Relaxed surfaces of Cr6Co3NiSi2C2 (R-3m)

Miller indices refer to the conventional cell with roughly a = 7.5 Å, c = 18.4 Å. A slab's termination, or an adsorbate's site, needn't be the most stable one. Unless it was free, the lattice is the bulk crystal's, which may come from another functional.

A (0001) slab (8 C, 12 Co, 24 Cr, 4 Ni and 8 Si atoms, net moment 5 μB), relaxed in r2SCAN with the first 21 atoms held:
56
Lattice="7.4662 0 0 -3.7331 6.4659 0 0 0 25.1578" pbc="T T F"
Si 0 2.155 10.646
C 3.733 2.155 10.646
Si -1.867 5.388 10.646
Si 1.867 5.388 10.646
Ni 0 4.311 11.459
Cr 3.733 0.485 11.767
Cr 2.287 2.99 11.767
Cr 5.179 2.99 11.767
Co 1.254 0.724 11.896
Co 6.213 0.724 11.896
Co 3.733 5.018 11.896
Cr 0 2.615 13.262
Cr -1.468 5.158 13.262
Cr 1.468 5.158 13.262
Si 0 0 13.707
C 3.733 0 13.707
C -1.867 3.233 13.707
C 1.867 3.233 13.707
Cr 2.265 1.307 14.153
Cr 5.202 1.307 14.153
Cr 3.733 3.851 14.153
Cr 3.733 0.553 7.416
C 1.807 1.043 7.432
C 5.659 1.043 7.432
Cr 2.346 2.956 7.416
Cr 5.121 2.956 7.416
C 3.733 4.379 7.432
Si 0 4.311 7.457
Cr 0 1.694 7.958
Cr -2.266 5.619 7.958
Cr 2.266 5.619 7.958
Co -1.231 3.6 9.371
Co 1.231 3.6 9.371
Co 0 5.732 9.371
Cr 2.302 1.329 9.52
Cr 5.164 1.329 9.52
Cr 3.733 3.808 9.52
Ni 0 0 9.804
Co 0 1.426 15.539
Co -2.498 5.753 15.539
Co 2.498 5.753 15.539
Cr -1.452 3.472 15.633
Cr 1.452 3.472 15.633
Cr 0 5.988 15.633
Ni 3.733 2.155 15.989
Si 1.89 1.091 16.763
Si 5.576 1.091 16.763
C 0 4.311 16.79
Si 3.733 4.283 16.763
Ni 0 0 17.635
Cr 0 2.609 17.798
Cr -1.474 5.161 17.798
Cr 1.474 5.161 17.798
Co 3.733 0.766 18.179
Co 2.53 2.85 18.179
Co 4.937 2.85 18.179

A (10-11) slab (16 C, 24 Co, 48 Cr, 8 Ni and 16 Si atoms), relaxed in r2SCAN with the first 42 atoms held:
112
Lattice="7.4662 0 0 0 12.9797 0 0 0 25.1495" pbc="T T F"
Cr 0 3.871 11.041
Cr 3.733 10.36 11.041
Cr 1.446 1.334 11.06
Cr 6.02 1.334 11.06
Cr 2.287 7.824 11.06
Cr 5.179 7.824 11.06
C 0 0 11.476
Si 3.733 0 11.476
C 1.867 3.245 11.476
C 5.6 3.245 11.476
Si 0 6.49 11.476
C 3.733 6.49 11.476
C 1.867 9.735 11.476
C 5.6 9.735 11.476
Cr 3.733 2.619 11.911
Cr 2.287 5.156 11.891
Cr 5.179 5.156 11.891
Cr 0 9.109 11.911
Cr 1.446 11.645 11.891
Cr 6.02 11.645 11.891
Co 2.479 0.704 13.241
Co 4.987 0.704 13.241
Ni 0 5.008 13.239
Co 1.254 7.193 13.241
Co 6.213 7.193 13.241
Ni 3.733 11.498 13.239
Cr 0 0.502 13.423
Cr 1.468 3.026 13.44
Cr 5.998 3.026 13.44
Cr 3.733 6.992 13.423
Cr 2.265 9.516 13.44
Cr 5.202 9.516 13.44
Co 3.733 4.36 13.761
Co 0 10.85 13.761
C 0 2.171 14.525
Si 3.733 2.171 14.525
Si 1.867 5.416 14.525
Si 5.6 5.416 14.525
Si 0 8.661 14.525
C 3.733 8.661 14.525
Si 1.867 11.906 14.525
Si 5.6 11.906 14.525
Ni 0 0.717 7.118
Co 1.235 2.873 7.076
Co 6.231 2.873 7.076
Ni 3.733 7.207 7.118
Co 2.498 9.363 7.076
Co 4.968 9.363 7.076
Cr 3.733 2.632 7.355
Cr 2.27 5.126 7.38
Cr 5.196 5.126 7.38
Cr 0 9.121 7.355
Cr 1.463 11.616 7.38
Cr 6.003 11.616 7.38
Co 0 6.477 7.56
Co 3.733 12.966 7.56
Si 1.857 1.075 8.408
Si 5.609 1.075 8.408
Si 1.876 7.564 8.408
Si 5.59 7.564 8.408
Si 0 4.332 8.451
C 3.733 4.32 8.455
C 0 10.81 8.455
Si 3.733 10.822 8.451
Co 0 2.146 9.146
Co 3.733 8.636 9.146
Cr 2.249 3.457 9.52
Cr 5.217 3.457 9.52
Cr 3.733 6.011 9.535
Cr 1.484 9.947 9.52
Cr 5.982 9.947 9.52
Cr 0 12.501 9.535
Ni 3.733 1.457 9.689
Co 1.247 5.798 9.702
Co 6.22 5.798 9.702
Ni 0 7.947 9.689
Co 2.487 12.288 9.702
Co 4.98 12.288 9.702
Co 0 6.475 15.292
Co 3.733 12.965 15.292
Cr 1.463 1.354 15.633
Cr 6.003 1.354 15.633
Cr 0 3.839 15.624
Cr 2.27 7.844 15.633
Cr 5.196 7.844 15.633
Cr 3.733 10.328 15.624
Co 2.514 3.66 15.824
Co 4.952 3.66 15.824
Ni 3.733 5.819 15.841
Co 1.219 10.149 15.824
Co 6.247 10.149 15.824
Ni 0 12.309 15.841
Cr 1.397 5.661 17.148
Cr 6.069 5.661 17.148
Cr 2.336 12.151 17.148
Cr 5.13 12.151 17.148
Cr 3.733 1.617 17.189
Cr 0 8.107 17.189
C 1.932 1.028 17.719
C 5.534 1.028 17.719
C 0 4.349 17.704
Si 3.733 4.35 17.676
C 1.801 7.518 17.719
C 5.666 7.518 17.719
Si 0 10.84 17.676
C 3.733 10.839 17.704
Cr 1.38 2.927 17.822
Cr 6.086 2.927 17.822
Cr 2.353 9.417 17.822
Cr 5.113 9.417 17.822
Cr 0 0.565 17.942
Cr 3.733 7.055 17.942

A (02-21) slab (16 C, 24 Co, 48 Cr, 8 Ni and 16 Si atoms, net moment 2.1 μB), relaxed in r2SCAN with the first 42 atoms held:
112
Lattice="7.4662 0 0 3.7331 12.4313 0 0 0 27.016" pbc="T T F"
Ni 7.466 8.323 11.472
Cr 3.733 11.057 11.457
Cr 2.287 0.162 11.568
Cr 5.179 0.162 11.568
Co 1.254 2.6 11.744
Co 6.213 2.6 11.744
Cr 3.733 2.514 12.002
C 3.733 4.509 12.143
Si 7.466 4.509 12.143
C 5.6 10.725 12.143
C 9.333 10.725 12.143
Cr 3.733 6.504 12.285
Co 6.213 6.418 12.542
Co 8.72 6.418 12.542
Cr 5.179 8.856 12.718
Cr 9.753 8.856 12.718
Ni 7.466 0.695 12.815
Cr 7.466 10.393 12.829
Cr 2.265 4.297 13.508
Cr 5.202 4.297 13.508
Co 3.733 0.386 13.587
Si 1.867 1.682 13.735
Si 5.6 1.682 13.735
C 3.733 7.897 13.735
Si 7.466 7.897 13.735
Co 7.466 2.977 13.883
Cr 5.202 11.498 13.962
Cr 9.731 11.498 13.962
Cr 7.466 5.401 14.641
Ni 3.733 2.668 14.656
Cr 2.287 6.938 14.752
Cr 5.179 6.938 14.752
Co 6.213 9.376 14.928
Co 8.72 9.376 14.928
Cr 3.733 9.29 15.186
C 1.867 5.07 15.327
C 5.6 5.07 15.327
C 3.733 11.285 15.327
Si 7.466 11.285 15.327
Cr 7.466 0.849 15.469
Co 2.479 0.763 15.726
Co 4.987 0.763 15.726
Cr 1.578 3.158 7.165
Co 3.722 11.67 7.176
Si 5.521 0.445 7.388
Si 1.89 0.54 7.362
Co 3.741 1.747 7.437
Si 3.749 6.449 7.386
Cr 5.933 10.343 7.656
Cr 8.999 10.3 7.68
C 7.463 6.591 7.9
Ni 7.41 1.532 8.216
Cr 3.752 4.084 8.401
Cr 5.893 5.764 8.434
Cr 9.053 5.823 8.424
Co 2.54 8.21 8.404
Co 4.948 8.218 8.4
C 5.644 3.888 8.909
Cr 7.467 8.171 8.877
C 7.46 10.185 8.907
C 1.831 3.941 9.006
Si 3.74 10.16 8.971
Cr 7.457 12.174 9.143
Co 4.954 12.096 9.337
Co 9.963 12.069 9.363
Cr 2.303 2.055 9.528
Cr 5.17 2.064 9.477
Cr 7.451 3.58 9.643
Ni 3.746 6.337 9.665
Co 7.474 6.053 10.334
Cr 5.994 9.98 10.321
Cr 8.931 9.982 10.326
Si 7.458 1.137 10.531
Si 5.591 7.356 10.547
C 3.746 1.128 10.57
Si 9.352 7.36 10.551
Co 3.736 8.629 10.64
Cr 2.256 4.728 10.82
Cr 5.222 4.717 10.829
Cr 1.466 3.206 15.912
Cr 6.019 3.208 15.914
Cr 3.731 4.754 16.012
Ni 7.461 7.483 16.007
Cr 5.191 11.116 16.679
Cr 9.742 11.102 16.685
Co 3.725 7.169 16.84
Si 3.746 2.238 16.909
C 7.468 2.234 16.947
Si 5.58 8.463 16.912
Si 9.344 8.458 16.927
Cr 5.994 5.796 17.142
Co 7.465 9.762 17.073
Cr 8.959 5.796 17.186
Cr 7.468 12.174 17.814
Cr 1.467 1.287 17.873
Cr 6.004 1.275 17.882
Ni 3.737 9.438 17.957
Co 2.525 3.609 18.2
Cr 7.467 3.768 18.201
Co 4.956 3.636 18.273
Si 3.717 5.545 18.494
C 7.617 5.66 18.628
Cr 7.46 7.672 18.586
C 5.678 11.992 18.637
C 9.245 11.974 18.64
Co 2.505 7.508 18.971
Co 4.873 7.575 19.029
Cr 6.004 10.049 18.997
Cr 8.923 10.024 18.995
Cr 3.728 11.743 18.965
Ni 3.749 1.744 19.138
Cr 5.981 5.563 19.676

A (01-12) slab (16 C, 24 Co, 48 Cr, 8 Ni and 16 Si atoms), relaxed in r2SCAN with the first 46 atoms held:
112
Lattice="7.4662 0 0 0 14.9739 0 0 0 24.2999" pbc="T T F"
Co 2.479 5.599 10.094
Co 4.987 5.599 10.094
Co 2.479 13.086 10.094
Co 4.987 13.086 10.094
C 0 3.702 10.545
Si 3.733 3.702 10.545
C 0 7.445 10.545
Si 3.733 7.445 10.545
C 0 11.189 10.545
Si 3.733 11.189 10.545
C 0 14.932 10.545
Si 3.733 14.932 10.545
Co 2.479 1.805 10.996
Co 4.987 1.805 10.996
Co 2.479 9.292 10.996
Co 4.987 9.292 10.996
Cr 0 1.836 11.266
Cr 0 9.323 11.266
Cr 1.468 4.09 11.871
Cr 5.998 4.09 11.871
Cr 1.446 7.01 11.873
Cr 6.02 7.01 11.873
Cr 1.468 11.577 11.871
Cr 5.998 11.577 11.871
Cr 1.446 14.497 11.873
Cr 6.02 14.497 11.873
Cr 3.733 5.572 12.427
Cr 3.733 13.059 12.427
Ni 3.733 0.535 12.775
Co 3.733 3.055 12.771
Ni 3.733 8.022 12.775
Co 3.733 10.542 12.771
Si 1.867 1.82 13.189
Si 5.6 1.82 13.189
C 1.867 5.563 13.189
C 5.6 5.563 13.189
Si 1.867 9.307 13.189
Si 5.6 9.307 13.189
C 1.867 13.05 13.189
C 5.6 13.05 13.189
Co 0 0.585 13.606
Ni 0 3.104 13.602
Co 0 8.072 13.606
Ni 0 10.591 13.602
Cr 0 5.555 13.951
Cr 0 13.042 13.951
Cr 0 1.791 7.533
Ni 0 4.33 7.532
Co 0 6.845 7.454
Cr 0 9.278 7.533
Ni 0 11.817 7.532
Co 0 14.332 7.454
Si 1.822 5.591 7.918
Si 5.644 5.591 7.918
Si 1.822 13.078 7.918
Si 5.644 13.078 7.918
C 1.893 1.853 8.154
C 5.573 1.853 8.154
C 1.893 9.34 8.154
C 5.573 9.34 8.154
Co 3.733 4.288 8.275
Ni 3.733 6.823 8.292
Co 3.733 11.775 8.275
Ni 3.733 14.31 8.292
Cr 3.733 1.794 8.779
Cr 3.733 9.281 8.779
Cr 1.455 0.295 9.198
Cr 6.011 0.295 9.198
Cr 1.5 3.393 9.212
Cr 5.966 3.393 9.212
Cr 1.455 7.782 9.198
Cr 6.011 7.782 9.198
Cr 1.5 10.88 9.212
Cr 5.966 10.88 9.212
Cr 0 5.565 9.871
Cr 0 13.052 9.871
Cr 2.248 4.121 14.513
Cr 5.218 4.121 14.513
Cr 2.264 7.012 14.502
Cr 5.202 7.012 14.502
Cr 2.248 11.608 14.513
Cr 5.218 11.608 14.513
Cr 2.264 14.498 14.502
Cr 5.202 14.498 14.502
Cr 3.733 1.84 15.089
Cr 3.733 9.327 15.089
Co 1.21 1.808 15.409
Co 6.256 1.808 15.409
Co 1.21 9.295 15.409
Co 6.256 9.295 15.409
C 3.733 3.676 15.848
Si 0 7.371 15.803
C 3.733 11.163 15.848
Si 0 14.858 15.803
Si 0 3.684 15.873
C 3.733 7.482 15.851
Si 0 11.171 15.873
C 3.733 14.969 15.851
Cr 3.733 5.584 16.311
Cr 3.733 13.071 16.311
Co 1.193 5.525 16.375
Co 6.273 5.525 16.375
Co 1.193 13.012 16.375
Co 6.273 13.012 16.375
Cr 2.237 0.397 17.075
Cr 5.229 0.397 17.075
Cr 2.264 3.305 17.139
Cr 5.203 3.305 17.139
Cr 2.237 7.884 17.075
Cr 5.229 7.884 17.075
Cr 2.264 10.792 17.139
Cr 5.203 10.792 17.139
